Relaxed structures: P4/nmm NdOCl(001) on Pbca PdS2(001)

2 cells of NdOCl(001) on 1 of PdS2(001), with [1-10] along [100]; the film is strained by −2.5% and −3.9% in the plane and +3.9% along its normal. The learned potential PET-MAD placed the film on the substrate, for up to three pairs of terminations. DFT then relaxed up to 6 Å on each side of the interface, with the rest of the substrate held and the rest of the film rigid, and the same atoms of each slab alone.

The interface (12 Cl, 12 Nd, 12 O, 12 Pd and 24 S atoms), relaxed in r2SCAN+rVV10:
72
Lattice="5.4799 0 0 0 5.5589 0 0 0 56" pbc="T T F"
S 3.313 2.149 6.819
S 4.91 4.926 6.82
Pd 5.473 2.764 7.469
Pd 2.749 5.544 7.465
S 0.579 0.596 8.052
S 2.164 3.379 8.051
S 3.317 0.614 10.561
S 4.904 3.392 10.562
Pd 0 0 11.169
Pd 2.74 2.779 11.169
S 0.574 2.168 11.786
S 2.166 4.947 11.786
S 3.314 2.168 14.323
S 4.906 4.947 14.323
Pd 2.74 0 14.94
Pd 0 2.779 14.94
S 0.574 0.612 15.557
S 2.166 3.391 15.557
S 3.314 0.612 18.094
S 4.906 3.391 18.094
Pd 0 0 18.711
Pd 2.74 2.779 18.711
S 0.574 2.168 19.328
S 2.166 4.947 19.328
S 3.314 2.168 21.866
S 4.906 4.947 21.866
Pd 2.74 0.002 22.484
Pd 0 2.781 22.484
S 0.576 0.615 23.105
S 2.164 3.395 23.105
S 3.32 0.606 25.646
S 4.895 3.386 25.644
Pd 2.731 2.775 26.247
Pd 0.004 5.554 26.247
S 0.559 2.158 26.89
S 2.176 4.937 26.891
Cl 2.779 2.071 29.457
Cl 5.432 4.85 29.457
Nd 5.474 2.082 30.861
Nd 2.737 4.862 30.861
O 1.365 0.692 32.102
O 4.106 0.691 32.109
O 1.366 3.471 32.102
O 4.105 3.471 32.109
Nd 2.735 2.081 33.343
Nd 5.477 4.861 33.343
Cl 5.475 2.081 34.717
Cl 2.736 4.861 34.717
Cl 2.736 2.083 36.502
Cl 5.476 4.863 36.502
Nd 5.474 2.083 37.875
Nd 2.734 4.863 37.875
O 1.363 0.693 39.125
O 4.103 0.693 39.124
O 1.363 3.472 39.124
O 4.103 3.473 39.125
Nd 2.734 2.084 40.373
Nd 5.474 4.864 40.373
Cl 5.475 2.081 41.748
Cl 2.736 4.861 41.748
Cl 2.736 2.083 43.534
Cl 5.476 4.863 43.534
Nd 5.475 2.084 44.964
Nd 2.735 4.864 44.964
O 1.369 0.695 46.257
O 4.109 0.696 46.255
O 1.369 3.475 46.255
O 4.109 3.474 46.257
Nd 2.739 2.087 47.554
Nd 5.479 4.866 47.554
Cl 0 2.084 49.042
Cl 2.74 4.863 49.042

The strained slab of P4/nmm NdOCl(001) alone (12 Cl, 12 Nd and 12 O atoms), relaxed in r2SCAN+rVV10:
36
Lattice="5.4799 0 0 0 5.5589 0 0 0 33.6" pbc="T T F"
Cl 2.734 2.088 7.078
Cl 5.474 4.868 7.078
Nd 5.473 2.089 8.532
Nd 2.733 4.868 8.532
O 1.363 0.699 9.773
O 4.104 0.699 9.773
O 1.364 3.478 9.773
O 4.103 3.478 9.773
Nd 2.733 2.088 11.014
Nd 5.473 4.868 11.014
Cl 5.473 2.088 12.391
Cl 2.734 4.867 12.391
Cl 2.734 2.09 14.176
Cl 5.474 4.869 14.176
Nd 5.472 2.09 15.549
Nd 2.732 4.869 15.549
O 1.361 0.7 16.799
O 4.101 0.7 16.798
O 1.361 3.479 16.798
O 4.101 3.479 16.799
Nd 2.732 2.091 18.047
Nd 5.472 4.87 18.047
Cl 5.473 2.088 19.422
Cl 2.734 4.867 19.422
Cl 2.734 2.09 21.208
Cl 5.474 4.869 21.208
Nd 5.473 2.091 22.637
Nd 2.733 4.87 22.637
O 1.367 0.701 23.931
O 4.107 0.702 23.929
O 1.367 3.482 23.929
O 4.107 3.481 23.931
Nd 2.737 2.094 25.228
Nd 5.477 4.873 25.228
Cl 5.478 2.091 26.716
Cl 2.738 4.87 26.716
